Relaxed structures: amorphous SiO2/HfO2 with an oxide layer of 75% Pm and 25% Ga

Each slab has the added oxide between SiO2 below and HfO2 above. Learned potentials melted, quenched and relaxed it. DFT then relaxed only its middle, for up to 12 steps.

A slab (Ga2Hf24O108Pm6Si24), relaxed in r2SCAN:
164
Lattice="10.5 0 0 0 10.5 0 0 0 29" pbc="T T F"
O 4.816 9.271 5.174
O 5.303 1.534 5.301
O 2.946 6.941 5.398
O 7.318 10.379 5.386
O 1.127 8.597 5.489
O 5.71 4.229 5.602
Si 5.718 0.02 5.748
O 1.994 0.681 5.818
O 5.503 6.865 5.882
Si 4.252 7.87 5.89
O 0.053 6.23 5.965
O 3.381 3.003 6.149
O 7.854 5.862 6.1
Si 1.434 7.113 6.083
O 9.991 10.393 6.092
Si 5.011 2.874 6.183
O 0.699 2.908 6.258
Si 1.025 9.971 6.317
Si 8.499 0.38 6.398
O 8.59 2.023 6.375
Si 6.28 5.552 6.389
Si 2.096 2.129 6.574
Si 9.253 5.872 6.933
Si 9.8 2.844 7.105
O 5.594 0.103 7.371
O 3.852 8.416 7.357
O 9.397 4.352 7.471
O 5.571 2.79 7.727
O 1.685 7.072 7.703
O 1.512 9.627 7.847
O 8.112 10.235 7.841
O 6.005 5.307 7.99
O 2.183 1.842 8.178
O 9.069 6.907 8.196
Si 2.499 8.381 8.239
O 10.091 1.973 8.442
Si 6.66 10.375 8.553
Si 5.738 3.947 8.866
Si 1.005 2.123 9.255
O 6.196 9.087 9.363
O 6.857 1.118 9.603
O 7.078 3.846 9.692
O 1.153 3.648 9.775
Si 9.598 6.463 9.758
O 2.709 8.181 9.813
O 4.514 4.062 9.894
O 9.344 4.886 9.956
Pm 6.348 7.218 10.34
O 1.032 1.02 10.396
O 0.701 6.431 10.416
O 8.999 0.045 10.712
Si 8.222 4.044 10.792
O 8.674 7.245 10.787
Si 7.792 1.126 10.935
Si 1.626 7.88 11.021
O 0.522 9.043 10.976
Si 1.085 4.622 11.069
Si 0.028 0.067 11.248
O 8.649 2.543 11.189
Si 4.188 4.648 11.416
O 2.587 4.862 11.485
O 4.785 6.138 11.482
O 7.662 4.889 12.021
O 0.105 4.22 12.223
O 6.995 0.869 12.265
O 2.294 7.663 12.398
O 6.8 7.724 12.543
O 4.702 3.656 12.584
Ga 8.191 6.547 12.59
O 0.057 0.742 12.721
Pm 4.146 7.303 13.656
O 9.832 8.877 13.684
Pm 7.394 9.767 13.715
Pm 9.649 2.922 13.854
O 9.4 6.249 13.867
Si 4.49 3.959 14.229
O 3.628 5.291 14.3
Ga 0.068 10.454 14.408
O 5.346 9.133 14.499
Si 9.667 7.617 14.718
O 0.848 2.216 14.869
O 8.973 0.694 15.023
O 3.774 2.696 14.953
O 5.934 4.268 14.959
O 8.16 8.037 15.29
O 6.442 0.564 15.519
O 1.433 10.166 15.54
O 3.385 7.887 15.643
Hf 2.452 1.505 15.822
O 0.347 7.507 15.764
Si 5.261 9.973 15.879
O 8.159 3.075 16.227
O 3.907 0.154 16.354
Hf 7.918 1.239 16.706
Hf 6.791 4.551 16.723
Hf 1.943 8.378 16.652
O 8.379 5.785 17.109
Hf 7.507 7.61 17.122
O 5.976 9.122 17.133
O 5.899 6.334 17.344
O 2.045 1.97 17.694
O 2.125 6.713 17.949
O 9.23 8.401 17.905
O 9.321 0.824 18.134
O 6.325 0.979 18.201
O 5.837 3.939 18.328
O 2.381 9.45 18.477
Pm 2.357 4.329 18.76
O 10.498 3.767 18.892
Pm 9.626 6.135 19.179
O 7.092 7.866 19.152
Hf 5.915 9.52 19.203
Hf 2.587 0.854 19.287
Hf 5.811 6.238 19.429
Hf 9.619 9.596 19.389
O 3.735 2.611 19.492
O 4.53 8.022 19.546
Hf 9.584 2.249 19.613
Hf 5.781 2.321 19.551
Hf 2.415 7.565 19.697
O 7.759 2.713 19.77
O 0.487 8.245 19.915
O 4.434 0.225 20.004
O 0.623 0.573 19.985
O 4.023 5.484 20.001
O 7.609 5.476 20.052
O 1.123 5.668 20.098
O 7.771 10.197 20.064
O 2.49 1.527 21.643
O 5.986 1.523 21.644
O 9.49 1.522 21.649
O 2.492 6.777 21.65
O 5.987 6.773 21.653
O 9.487 6.772 21.653
O 2.484 4.25 21.845
O 5.986 4.249 21.844
O 9.49 4.246 21.844
O 2.486 9.501 21.848
O 5.988 9.496 21.843
O 9.487 9.497 21.84
Hf 0.736 0.113 22.13
Hf 4.239 0.111 22.131
Hf 7.737 0.112 22.13
Hf 0.737 5.361 22.137
Hf 4.236 5.363 22.138
Hf 7.739 5.362 22.135
Hf 2.487 2.774 23.23
Hf 5.985 2.775 23.228
Hf 9.488 2.776 23.231
Hf 2.487 8.027 23.235
Hf 5.988 8.024 23.235
Hf 9.488 8.029 23.232
O 0.745 1.48 23.603
O 4.239 1.48 23.602
O 7.73 1.484 23.6
O 0.743 6.733 23.607
O 4.237 6.73 23.612
O 7.739 6.732 23.608
O 0.735 3.921 23.663
O 4.233 3.921 23.659
O 7.739 3.923 23.655
O 0.733 9.174 23.657
O 4.239 9.17 23.656
O 7.738 9.174 23.656

A slab (Ga2Hf24O108Pm6Si24), relaxed in r2SCAN:
164
Lattice="10.5 0 0 0 10.5 0 0 0 29" pbc="T T F"
O 3.835 1.949 5.165
O 5.42 7.312 5.164
O 4.566 9.791 5.247
O 7.179 9.641 5.325
O 4.214 4.76 5.412
O 2.009 0.063 5.598
O 2.869 7.014 5.703
O 0.617 8.298 5.656
Si 5.799 8.831 5.73
O 9.753 10.49 5.657
Si 3.579 0.453 5.808
O 0.619 5.64 5.791
Si 4.319 6.324 5.907
O 7.817 1.751 6.014
Si 3.627 3.347 6.011
Si 8.202 0.136 6.137
O 2.006 3.444 6.189
Si 0.658 9.84 6.153
O 9.778 3.491 6.299
Si 1.352 7.005 6.251
Si 0.667 4.243 6.621
Si 8.435 2.931 6.999
O 5.976 8.555 7.323
O 3.978 0.544 7.386
O 4.425 3.103 7.407
O 7.401 4.099 7.522
O 4.625 6.351 7.51
O 8.092 10.269 7.732
O 0.725 9.852 7.762
O 1.272 7.04 7.885
Si 4.677 1.736 8.245
O 0.771 4.534 8.22
Si 5.634 7.336 8.336
O 8.822 2.155 8.366
O 6.238 1.427 8.569
Si 7.788 0.97 8.78
O 6.863 6.361 8.786
Si 7.382 4.848 8.979
Si 1.67 5.695 9.075
O 2.906 4.48 9.272
Si 0.894 9.529 9.315
O 4.946 8.095 9.605
O 3.991 2.005 9.722
O 2.476 9.402 9.678
O 8.783 4.946 9.78
O 2.714 6.772 9.838
O 0.055 8.23 9.856
O 6.409 4.016 9.962
O 0.122 0.227 10.19
Si 3.402 8.128 10.173
O 7.904 0.489 10.298
Si 3.303 3.405 10.345
O 0.744 5.546 10.472
Si 9.791 5.229 11.001
Si 9.291 0.228 11.12
O 2.083 2.934 11.319
Si 10.207 8.081 11.424
O 4.411 3.867 11.472
Si 5.97 4.347 11.504
O 9.048 9.224 11.733
O 9.387 6.692 11.754
O 3.596 8.319 11.777
O 6.272 5.799 12.006
O 9.708 4.054 12.136
O 9.233 1.395 12.201
Pm 5.401 1.206 12.277
O 0.96 8.557 12.305
O 6.671 3.211 12.483
Pm 6.999 7.799 12.67
Si 2.248 2.73 12.923
Si 9.802 2.676 13.004
Si 2.469 8.294 12.955
O 6.251 9.881 12.956
O 3.482 1.747 13.264
O 0.786 2.248 13.447
O 2.193 6.899 13.642
O 2.56 4.005 13.851
O 2.916 9.448 13.969
Ga 7.161 3.21 14.321
O 8.949 2.784 14.396
O 8.263 8.262 14.4
O 6.143 1.674 14.64
Ga 2.209 5.554 14.788
O 5.7 7.732 14.826
O 0.35 10.276 15.083
Pm 6.704 9.828 15.24
Pm 4.254 3.061 15.342
O 6.359 4.507 15.305
Pm 10.126 8.029 15.54
O 3.796 5.329 15.641
O 0.598 5.602 15.676
Hf 2.166 10.095 15.681
Hf 5.526 6.253 16.027
O 2.984 1.351 16.074
O 1.884 8.264 16.449
Pm 9.885 1.408 16.537
O 8.675 9.809 16.685
O 9.085 3.583 17.378
O 1.361 3.092 17.485
Hf 0.331 4.731 17.462
O 1.049 0.245 17.588
O 4.367 2.983 17.638
O 6.791 6.834 17.629
O 4.317 6.853 17.622
O 9.483 7.153 17.593
O 6.235 9.772 17.658
O 3.475 9.993 17.988
Hf 2.818 1.596 18.128
Hf 7.897 8.537 18.102
Hf 2.77 7.952 18.208
O 1.481 6.267 18.435
O 9.512 1.47 18.964
Hf 8.656 3.333 19.324
Hf 5.503 6.604 19.32
Hf 5.117 9.981 19.301
Hf 5.341 3.235 19.402
O 9.924 5.007 19.416
Hf 10.409 7.04 19.429
Hf 0.243 10.492 19.411
O 9.385 8.868 19.479
O 4.377 1.397 19.585
O 7.047 2.047 19.679
O 7.037 4.74 19.722
O 4.428 4.992 19.664
O 4.215 8.222 19.729
O 1.431 8.539 19.736
O 6.774 8.449 19.834
O 1.709 1.337 19.866
O 0.44 3.244 21.474
O 5.686 3.26 21.473
O 0.444 6.747 21.475
O 5.689 6.75 21.473
O 5.687 10.247 21.465
O 0.437 10.253 21.468
O 2.964 3.254 21.672
O 8.214 3.253 21.667
O 8.219 6.748 21.662
O 2.967 6.751 21.668
O 8.211 10.249 21.672
O 2.964 10.252 21.66
Hf 1.849 1.501 21.954
Hf 7.102 1.502 21.954
Hf 1.851 5.002 21.96
Hf 7.098 5.002 21.957
Hf 1.852 8.502 21.952
Hf 7.1 8.497 21.954
Hf 4.435 10.251 23.049
Hf 9.685 3.249 23.056
Hf 4.435 3.253 23.058
Hf 9.684 6.747 23.055
Hf 4.437 6.752 23.058
Hf 9.688 10.248 23.053
O 0.478 1.497 23.428
O 5.728 1.503 23.421
O 0.478 4.997 23.43
O 5.729 5.005 23.432
O 0.479 8.504 23.422
O 5.729 8.502 23.425
O 3.288 1.5 23.48
O 8.539 1.502 23.481
O 3.288 5.005 23.489
O 8.537 5.002 23.484
O 3.288 8.505 23.479
O 8.538 8.494 23.481

A slab (Ga2Hf24O108Pm6Si24), relaxed in r2SCAN:
164
Lattice="10.5 0 0 0 10.5 0 0 0 29" pbc="T T F"
O 3.696 0.195 5.194
O 1.957 2.213 5.232
O 0.95 10.071 5.281
O 6.264 9.827 5.394
O 7.103 7.134 5.567
O 8.821 9.131 5.577
Si 2.177 0.62 5.654
O 6.562 4.452 5.662
O 1.336 4.87 5.748
O 9.173 5.46 5.658
O 0.394 7.495 5.909
O 3.919 3.954 6.006
Si 7.304 8.705 6.022
Si 5.102 0.3 6.05
Si 2.313 3.588 6.098
Si 7.601 5.665 6.104
Si 10.387 9.056 6.065
O 5.554 1.892 6.17
Si 0.138 5.901 6.259
Si 5.445 3.518 6.464
O 2.238 0.575 7.262
O 4.855 10.169 7.535
O 2.057 3.175 7.645
O 6.982 8.707 7.636
O 10.259 9.547 7.607
O 7.612 5.646 7.727
O 0.058 5.784 7.873
O 5.776 3.847 8.054
Si 1.889 1.726 8.33
O 4.657 7.613 8.44
Si 5.565 8.991 8.4
O 0.335 1.472 8.726
Si 6.919 4.729 8.858
O 2.842 5.851 8.925
Si 10.296 10.442 8.936
O 8.655 0.147 9.077
Si 1.205 5.592 9.165
Si 4.29 6.45 9.545
O 2.616 1.891 9.745
O 5.747 5.65 9.661
O 7.771 3.819 9.858
O 1.158 4.155 9.946
O 6.157 9.581 9.861
O 0.622 6.668 10.238
Si 7.593 10.395 10.24
O 0.306 9.706 10.286
O 7.233 1.333 10.848
Si 1.872 2.954 10.795
O 3.973 7.096 10.992
Si 7.203 2.922 11.113
O 5.655 3.276 11.341
O 8.369 9.527 11.378
O 4.365 0.873 11.726
O 0.8 2.204 11.689
O 3.164 3.454 11.681
Si 9.987 9.448 11.682
Si 0.244 6.451 11.81
O 9.522 5.379 11.926
Si 4.439 2.429 12.018
Pm 4.637 9.096 12.124
O 10.213 7.956 12.335
O 8.041 3.274 12.435
O 1.427 5.971 12.736
O 10.442 10.417 12.882
Si 9.044 4.357 13.107
Pm 3.588 6.054 13.175
O 5.647 7.419 13.232
Ga 0.607 1.78 13.446
O 3.074 8.263 13.53
O 4.638 2.637 13.637
O 10.229 3.518 13.874
O 2.252 1.704 14.328
O 8.408 5.305 14.279
O 4.283 0.086 14.563
Si 3.804 1.691 14.679
O 7.719 9.381 14.814
Pm 9.985 9.169 14.88
Pm 6.743 6.965 15.035
O 10.211 0.958 15.098
Ga 3.33 8.99 15.168
O 4.559 5.7 15.456
O 1.93 5.735 15.611
Pm 6.289 0.118 15.823
Pm 10.224 5.188 15.805
O 1.685 8.798 16.002
O 4.59 2.098 16.085
O 8.866 7.37 16.115
O 4.961 8.581 16.08
Si 10.144 2.102 16.187
O 8.763 2.944 16.225
O 0.951 3.06 16.251
Si 3.286 5.593 16.424
O 3.244 4.3 17.513
O 3.325 6.775 17.658
O 10.134 9.38 17.697
O 6.704 1.554 17.812
O 10.206 1.566 17.787
O 6.63 4.108 17.84
O 6.662 6.865 17.833
O 6.823 9.399 17.777
O 10.486 6.794 17.9
Hf 4.951 2.843 18.015
Hf 8.526 8.075 18.012
Hf 1.434 8.342 17.992
O 3.281 9.334 18.036
O 3.109 1.757 18.137
O 10.114 4.171 18.058
Hf 5.045 8.27 18.134
Hf 1.483 2.986 18.235
Hf 8.31 3.055 18.246
Hf 6.784 0.284 19.44
Hf 10.169 0.267 19.407
Hf 6.612 5.534 19.377
Hf 3.234 0.276 19.465
O 4.847 4.412 19.532
Hf 3.224 5.642 19.457
Hf 10.231 5.603 19.475
O 1.395 9.727 19.548
O 1.573 4.471 19.606
O 5.072 9.7 19.642
O 8.489 9.658 19.631
O 8.348 4.499 19.703
O 5.032 1.728 19.81
O 8.463 1.729 19.835
O 1.598 7.036 19.848
O 4.92 6.982 19.835
O 8.538 6.984 19.766
O 1.285 1.751 19.888
O 3.211 0.603 21.531
O 6.715 0.604 21.531
O 10.214 0.603 21.532
O 3.218 5.854 21.531
O 6.72 5.853 21.527
O 10.216 5.852 21.53
O 3.219 3.131 21.731
O 6.721 3.132 21.728
O 10.218 3.131 21.729
O 3.218 8.382 21.725
O 6.717 8.381 21.722
O 10.218 8.381 21.725
Hf 1.467 2.019 22.017
Hf 4.971 2.021 22.015
Hf 8.468 2.019 22.017
Hf 1.468 7.27 22.012
Hf 4.967 7.27 22.011
Hf 8.468 7.269 22.01
Hf 3.219 4.605 23.117
Hf 6.721 4.609 23.115
Hf 10.218 4.605 23.117
Hf 3.217 9.857 23.115
Hf 6.716 9.854 23.114
Hf 10.216 9.856 23.115
O 1.465 0.651 23.489
O 4.965 0.652 23.487
O 8.466 0.652 23.492
O 1.468 3.459 23.545
O 4.972 3.461 23.542
O 8.469 3.462 23.542
O 1.469 5.901 23.485
O 4.971 5.902 23.484
O 8.468 5.904 23.488
O 1.467 8.71 23.537
O 4.968 8.71 23.538
O 8.465 8.711 23.534

A slab (Ga2Hf24O108Pm6Si24), relaxed in r2SCAN:
164
Lattice="10.5 0 0 0 10.5 0 0 0 29" pbc="T T F"
O 8.274 3.358 5.092
O 6.327 1.685 5.173
O 5.627 4.313 5.407
O 10.084 5.055 5.501
O 4.597 10.316 5.533
O 1.891 0.118 5.632
Si 6.782 3.162 5.664
O 0.167 2.249 5.806
Si 9.652 3.538 5.948
O 9.786 10.264 5.933
O 1.067 7.062 5.954
O 9.02 7.674 5.973
O 7.184 9.766 6.035
Si 5.993 0.391 6.101
O 3.303 5.57 6.248
O 3.271 8.268 6.173
Si 0.534 0.724 6.335
Si 10.114 6.482 6.311
Si 3.222 9.884 6.253
Si 8.67 9.215 6.464
Si 4.653 4.762 6.673
Si 2.508 6.942 6.665
O 6.888 3.154 7.292
O 4.352 3.371 7.509
O 9.363 3.619 7.531
O 5.704 0.952 7.625
O 5.41 5.811 7.639
O 3.261 10.345 7.805
O 9.987 6.098 7.903
O 0.81 0.624 7.965
Si 5.638 2.513 8.098
O 8.748 9.251 8.085
O 2.224 7.022 8.258
Si 9.175 4.836 8.57
O 6.569 7.898 8.583
O 7.698 5.417 8.834
Si 6.348 6.304 8.839
Si 2.168 0.381 8.855
Si 7.695 8.894 9.264
Si 2.314 7.917 9.621
O 1.786 9.441 9.609
O 5.969 2.384 9.685
O 7.022 10.296 9.674
O 2.248 1.589 9.863
O 3.893 7.891 9.908
O 9.74 4.325 9.966
O 5.757 6.185 10.341
Si 6.901 1.204 10.449
O 8.428 8.152 10.512
O 8.319 1.888 10.705
Pm 0.158 2.259 10.683
O 1.596 7.178 10.859
Si 4.824 7.336 11.084
Pm 8.016 4.337 11.597
O 5.493 8.767 11.591
O 6.098 0.83 11.822
Si 8.561 7.652 12.086
O 3.588 0.264 12.288
O 10.033 6.981 12.349
Si 5.104 10.168 12.327
O 9.832 3.355 12.418
O 7.54 6.466 12.431
O 4.183 6.673 12.367
Si 1.14 6.828 12.355
O 1.581 5.304 12.678
O 0.938 1.073 12.79
O 2.804 2.862 12.901
O 8.432 8.989 13.004
Si 2.52 1.237 13.103
O 7.139 3.106 13.353
O 1.712 7.82 13.556
Si 2.171 4.17 13.686
O 5.473 9.761 13.898
Pm 9.65 2.067 14.15
Pm 4.925 7.21 14.339
Ga 7.424 9.499 14.364
O 3.362 4.88 14.562
O 2.901 0.842 14.665
O 1.002 3.697 14.701
Si 7.201 3.914 14.715
O 6.172 5.183 14.783
O 8.744 4.201 14.998
O 7.576 0.606 15.149
Si 1.669 8.252 15.128
O 0.855 9.597 15.547
O 6.867 8.161 15.559
O 3.222 8.3 15.681
Pm 5.341 0.765 15.786
Ga 1.641 0.702 16.007
O 6.546 3.059 16.009
Hf 4.7 4.399 15.957
O 0.828 7.118 15.986
Pm 10.383 5.001 16.227
O 3.954 2.553 16.317
O 0.181 1.762 16.426
O 4.482 6.289 16.579
O 8.863 6.728 17.198
Hf 7.329 7.913 17.459
O 2.541 0.698 17.641
O 5.287 9.236 17.619
O 8.984 3.736 17.68
Hf 0.049 7.825 17.825
Hf 3.823 7.76 17.76
O 8.908 9.188 17.804
O 1.835 3.504 17.978
O 5.2 4.02 17.973
O 1.965 8.593 18.04
Hf 7.184 2.951 18.129
O 5.667 1.382 18.198
Hf 3.65 2.401 18.319
Hf 10.393 2.461 18.335
O 0.61 6.067 18.488
O 6.148 6.808 18.681
O 8.442 1.49 18.773
O 3.459 6.204 19.113
O 0.341 0.791 19.378
Hf 2.028 10.138 19.396
Hf 5.308 10.249 19.445
Hf 1.82 4.887 19.492
Hf 5.279 5.255 19.545
Hf 9.024 10.225 19.514
O 3.63 0.958 19.8
O 0.106 8.827 19.837
O 3.787 8.901 19.829
O 7.136 9.355 19.833
O 6.879 3.831 19.865
O 0.281 3.613 19.986
O 3.628 3.751 19.956
O 1.893 4.917 21.588
O 5.394 4.921 21.59
O 8.885 4.921 21.59
O 1.892 10.166 21.584
O 5.394 10.169 21.585
O 8.884 10.17 21.585
O 1.896 2.391 21.779
O 5.397 2.393 21.785
O 8.895 2.394 21.783
O 1.895 7.64 21.781
O 5.395 7.642 21.785
O 8.894 7.643 21.783
Hf 0.146 3.506 22.071
Hf 3.646 3.506 22.07
Hf 7.145 3.511 22.074
Hf 0.146 8.754 22.067
Hf 3.647 8.755 22.068
Hf 7.145 8.76 22.071
Hf 1.896 0.918 23.166
Hf 5.396 0.92 23.17
Hf 8.894 0.921 23.169
Hf 1.895 6.169 23.171
Hf 5.396 6.17 23.175
Hf 8.894 6.171 23.174
O 0.144 4.875 23.542
O 3.645 4.875 23.544
O 0.143 10.125 23.536
O 3.645 10.124 23.539
O 7.144 10.126 23.547
O 0.147 2.066 23.596
O 3.645 2.065 23.597
O 7.146 2.068 23.597
O 7.143 4.877 23.552
O 0.146 7.317 23.597
O 3.645 7.317 23.598
O 7.147 7.319 23.599

A slab (Ga2Hf24O108Pm6Si24), relaxed in r2SCAN:
164
Lattice="10.5 0 0 0 10.5 0 0 0 30" pbc="T T F"
O 10.432 10.447 5.446
O 2.629 0.649 5.546
O 0.204 5.222 5.543
O 7.85 9.579 5.569
O 0.784 2.546 5.724
O 2.8 4.302 5.663
O 8.093 5.905 5.734
O 5.471 4.987 5.775
O 6.049 7.687 5.928
O 9.876 7.841 5.897
O 5.212 10.276 5.942
Si 1.084 0.961 6.027
Si 1.238 4.073 6.125
Si 9.383 9.387 6.138
Si 6.55 6.152 6.242
Si 9.622 6.257 6.244
O 4.524 2.376 6.259
Si 6.425 9.243 6.326
Si 4.026 0.804 6.415
Si 4.257 4.004 6.358
O 1.032 0.646 7.615
O 1.184 4.244 7.737
O 9.28 9.691 7.744
O 6.723 6.075 7.836
O 3.598 0.367 7.948
O 4.113 4.438 7.916
O 9.85 6.064 7.863
O 6.734 9.429 7.929
Si 2.177 0.593 8.737
Si 8.024 10.09 8.692
O 7.815 1.216 8.783
Si 0.467 5.274 8.757
O 5.628 2.714 9.062
Si 4.743 4.069 9.338
Si 6.579 6.395 9.437
O 2.292 1.9 9.643
Si 6.439 1.49 9.716
O 10.116 4.253 9.675
O 1.354 6.281 9.673
O 5.726 7.783 9.678
O 1.923 9.808 9.687
O 5.556 0.099 9.883
O 5.763 5.129 9.955
O 8.264 9.401 10.141
O 3.564 4.151 10.434
O 7.881 6.388 10.414
Si 5.375 9.109 10.544
O 9.374 1.979 10.903
Si 10.017 3.477 11.061
O 3.92 8.932 11.22
Si 2.387 9.515 11.2
O 6.836 1.791 11.276
Si 1.213 6.652 11.277
Ga 2.211 2.144 11.423
O 1.544 8.21 11.647
O 10.215 6.379 11.698
Si 7.936 9.144 11.71
O 0.871 3.251 11.847
Si 8.606 6.101 11.878
O 6.321 9.093 11.868
Si 8.276 1.566 12.004
O 8.964 4.348 11.969
Si 3.529 4.678 12.002
O 2.395 0.377 12.119
O 2.224 5.697 12.118
O 8.489 7.858 12.463
O 8.449 10.484 12.489
O 3.36 3.13 12.618
O 4.677 5.543 12.651
O 7.727 5.756 13.279
O 8.463 2.258 13.418
Pm 4.194 7.409 13.885
Pm 4.092 1.542 14.152
Hf 8.896 4.15 14.285
O 2.079 7.7 14.611
O 0.319 3.56 14.736
Hf 8.133 7.307 14.688
O 9.764 5.943 14.781
O 6.121 0.91 14.95
O 3.836 9.896 14.851
Pm 8.566 0.368 15.02
O 6.196 8.283 14.951
O 9.254 8.814 15.171
O 0.203 0.931 15.422
O 3.795 5.806 15.5
O 2.502 2.065 15.643
Si 0.879 2.373 15.692
O 4.992 3.41 15.669
Pm 1.323 6.008 15.682
O 8.038 3.088 15.767
Pm 1.751 9.467 16.053
O 7.586 6.174 16.18
Hf 5.336 9.627 16.237
Hf 6.408 2.22 16.507
Si 4.381 4.7 16.483
O 7.173 0.014 16.994
O 0.819 2.965 17.207
O 3.782 8.752 17.222
O 4.654 1.133 17.321
O 0.874 7.618 17.302
O 3.174 4.233 17.511
O 5.535 5.115 17.592
O 1.689 0.509 17.877
Hf 2.86 2.106 17.886
Hf 7.357 6.273 18.081
O 6.195 8.177 18.084
O 6.762 2.495 18.434
O 9.572 9.975 18.428
Ga 7.786 9.44 18.465
O 8.753 4.869 18.555
O 8.612 7.681 18.843
Pm 0.372 4.229 19.048
Hf 0.118 7.926 19.108
Hf 4.429 8.294 19.127
Hf 0.279 0.749 19.342
O 4.121 2.75 19.423
O 3.686 6.431 19.357
O 9.43 2.336 19.547
Hf 4.613 4.762 19.489
Hf 5.458 1.187 19.641
O 4.144 10.146 19.606
O 1.591 2.393 19.746
Hf 7.856 3.452 19.818
O 0.925 6.25 19.826
O 6.618 5.44 19.885
O 1.145 9.445 19.936
O 6.908 10.141 19.933
O 6.489 2.499 20.858
O 5.194 7.922 21.231
O 10.48 0.741 21.519
O 10.467 4.27 21.469
O 5.017 4.735 21.484
O 2.46 7.821 21.606
O 10.399 7.794 21.561
O 5.272 0.855 21.663
O 2.538 4.359 21.665
O 2.477 0.703 21.752
Hf 1.637 2.567 21.893
Hf 1.431 6.021 21.912
Hf 6.464 9.516 21.899
O 7.732 4.059 21.955
Hf 1.349 9.517 21.976
Hf 6.673 5.886 22.082
O 7.708 7.911 22.126
O 7.783 0.427 22.551
Hf 6.585 2.364 23.041
Hf 3.947 7.794 23.02
Hf 9.311 4.245 23.139
Hf 4.067 4.495 23.174
Hf 9.37 7.586 23.177
Hf 3.999 0.608 23.273
Hf 9.544 0.907 23.272
O 3.224 2.571 23.343
O 0.308 2.571 23.419
O 0.117 5.997 23.481
O 2.804 6.112 23.51
O 5.296 6.324 23.457
O 5.243 9.331 23.469
O 8.177 5.937 23.6
O 2.693 9.454 23.582
O 10.216 9.482 23.625
O 8.395 2.517 23.981
O 5.756 3.85 23.961
O 5.525 1.298 24.281

A slab (Ga2Hf24O108Pm6Si24), relaxed in r2SCAN:
164
Lattice="10.5 0 0 0 10.5 0 0 0 29" pbc="T T F"
O 8.019 7.15 5.157
O 6.321 9.27 5.262
O 5.318 6.712 5.408
O 4.869 4.063 5.549
O 8.17 0.663 5.612
Si 6.573 7.713 5.734
O 5.598 1.404 5.784
O 0.346 6.641 5.804
Si 6.651 0.181 6.049
O 3.066 2.214 5.962
Si 4.449 5.534 6.149
O 2.818 5.676 6.055
O 0.367 1.914 6.2
Si 9.285 6.987 6.195
Si 4.62 2.615 6.282
O 8.524 3.012 6.381
Si 9.27 1.555 6.477
O 1.88 10.378 6.527
Si 1.857 1.486 6.759
Si 1.638 6.504 6.806
O 9.398 8.479 6.847
O 8.886 5.684 7.077
O 2.342 7.92 7.125
O 6.735 7.722 7.354
Si 8.494 4.187 7.494
O 6.513 10.289 7.647
O 4.791 5.529 7.744
O 9.37 0.597 7.8
Si 1.972 9.331 7.76
O 4.869 2.918 7.883
Si 9.541 9.507 8.103
O 7.057 4.287 8.194
O 2.27 1.735 8.347
O 1.124 5.967 8.272
O 9.59 3.572 8.522
Si 5.484 4.293 8.539
Si 6.81 8.898 8.464
O 0.569 9.319 8.597
O 3.149 9.835 8.752
O 8.308 9.089 9.113
O 3.438 6.89 9.505
O 5.66 8.454 9.512
Si 2.801 0.746 9.562
Si 1.856 6.53 9.697
Si 9.345 3.43 10.123
O 5.367 4.524 10.134
O 4.029 1.467 10.338
O 8.662 4.885 10.327
Si 4.436 7.833 10.375
O 1.261 7.863 10.404
O 1.756 0.149 10.672
O 8.44 2.252 10.796
O 1.766 5.365 10.798
O 0.25 3.32 10.93
O 6.134 10.464 11.051
O 8.597 7.412 11.321
O 3.522 8.819 11.293
Si 1.877 9.112 11.3
Si 5.164 1.124 11.471
Si 5.608 5.271 11.546
O 5.229 6.888 11.459
Si 8.608 5.877 11.591
Si 0.789 4.571 11.798
O 6.115 2.394 11.937
O 7.11 5.46 12.212
Pm 7.557 9.157 12.177
Si 7.714 2.126 12.28
O 10.017 5.445 12.369
O 1.178 9.079 12.718
O 4.691 4.776 12.755
O 4.312 0.886 12.887
O 7.973 0.75 13.108
O 1.591 4.145 13.138
O 8.226 3.286 13.287
O 5.676 9.11 13.679
Si 4.629 10.274 14.08
Pm 3.591 3.285 14.152
Pm 5.451 6.566 14.261
O 8.394 8.585 14.324
Ga 0.85 5.016 14.678
O 3.266 9.892 14.776
O 1.917 6.574 14.862
Pm 1.41 8.713 14.857
Hf 8.535 3.907 15.096
O 9.712 5.665 15.091
O 7.248 5.572 15.235
O 5.411 0.72 15.258
O 10.441 3.253 15.439
O 4.505 4.872 15.411
Pm 7.61 10.496 15.475
O 2.152 4.232 15.755
Hf 8.489 7.167 15.764
O 4.117 7.544 15.902
O 2.809 1.805 15.958
O 8.103 2.356 16.282
O 10.14 8.229 16.408
O 6.799 8.256 16.399
Hf 3.116 5.878 16.496
Ga 4.171 0.885 16.683
Hf 1.296 2.755 16.932
Hf 5.264 7.971 17.565
O 4.246 9.747 17.627
O 8.101 0.199 17.749
O 0.462 1.059 17.688
O 1.375 6.075 17.802
O 8.596 6.517 17.796
O 4.57 6.111 17.947
O 4.779 1.774 18.203
Hf 8.859 2.107 18.208
Hf 0.014 7.538 18.238
O 2.533 3.631 18.379
O 10.313 3.58 18.389
O 1.543 8.846 18.368
O 7.552 3.502 18.834
O 6.116 8.925 19.214
Pm 4.707 4.309 19.319
Hf 0.91 10.396 19.328
Hf 4.726 0.167 19.403
Hf 1.288 4.835 19.428
Hf 8.173 5.274 19.364
O 9.711 8.92 19.479
Hf 7.907 9.84 19.529
O 2.776 0.637 19.911
O 9.587 0.976 19.9
O 6.448 5.933 19.921
O 10.06 6.05 19.904
O 6.531 0.865 20.011
O 2.917 5.737 20.04
O 1.128 4.826 21.588
O 4.623 4.828 21.591
O 8.133 4.83 21.591
O 1.123 10.077 21.583
O 4.633 10.079 21.584
O 8.128 10.08 21.584
O 1.132 2.106 21.771
O 4.626 2.106 21.777
O 8.129 2.106 21.777
O 1.129 7.352 21.781
O 4.628 7.354 21.779
O 8.126 7.355 21.779
Hf 2.878 0.988 22.062
Hf 6.378 0.989 22.065
Hf 9.88 0.987 22.064
Hf 2.878 6.235 22.074
Hf 6.377 6.238 22.071
Hf 9.877 6.236 22.073
Hf 1.131 3.57 23.169
Hf 4.627 3.571 23.172
Hf 8.131 3.571 23.17
Hf 1.128 8.821 23.168
Hf 4.629 8.823 23.168
Hf 8.128 8.826 23.168
O 2.874 4.862 23.547
O 6.378 4.864 23.542
O 9.883 4.864 23.548
O 2.876 10.112 23.53
O 6.38 10.118 23.54
O 9.877 10.116 23.539
O 2.878 2.418 23.597
O 6.378 2.424 23.593
O 9.882 2.421 23.59
O 2.88 7.672 23.599
O 6.377 7.675 23.597
O 9.876 7.674 23.596
